Relaxed surfaces of YAg2In (Fm-3m)

Miller indices refer to the conventional cell with roughly a = 6.9 Å. A slab's termination, or an adsorbate's site, needn't be the most stable one. Unless it was free, the lattice is the bulk crystal's, which may come from another functional.

A (110) slab (6 Ag, 3 In and 3 Y atoms), relaxed in RPBE:
12
Lattice="5.0165 0 0 0 7.0944 0 0 0 20.3165" pbc="T T F"
Ag 2.508 1.878 7.538
Ag 2.508 5.216 7.538
Y 0 0 7.719
In 0 3.547 7.662
In 2.508 0 10.158
Ag 0 1.762 10.158
Y 2.508 3.547 10.158
Ag 0 5.332 10.158
Y 0 0 12.598
In 0 3.547 12.655
Ag 2.508 1.878 12.778
Ag 2.508 5.216 12.778

A (110) slab with O added as an adsorbate (6 Ag, 3 In, 1 O and 3 Y atoms), relaxed in RPBE with the first 8 atoms held:
13
Lattice="5.0165 0 0 0 7.0944 0 0 0 20.3165" pbc="T T F"
Ag 2.508 1.878 6.288
Ag 2.508 5.216 6.288
In 0 3.547 6.412
Y 0 0 6.469
In 2.508 0 8.908
Ag 0 1.762 8.908
Y 2.508 3.547 8.908
Ag 0 5.332 8.908
In 4.993 3.547 11.324
Y 4.881 0 11.639
Ag 2.447 2.11 11.609
Ag 2.447 4.984 11.609
O 3.018 0 12.4

A (110) slab with O added as an adsorbate (6 Ag, 3 In, 1 O and 3 Y atoms), relaxed in RPBE with the first 8 atoms held:
13
Lattice="5.0165 0 0 0 7.0944 0 0 0 20.3165" pbc="T T F"
Ag 2.508 1.878 6.288
Ag 2.508 5.216 6.288
In 0 3.547 6.412
Y 0 0 6.469
In 2.508 0 8.908
Ag 0 1.762 8.908
Y 2.508 3.547 8.908
Ag 0 5.332 8.908
Ag 2.508 5.205 11.367
Y 0 0.01 11.546
Ag 2.508 2.017 11.527
In 0 3.583 11.618
O 0 5.488 12.709
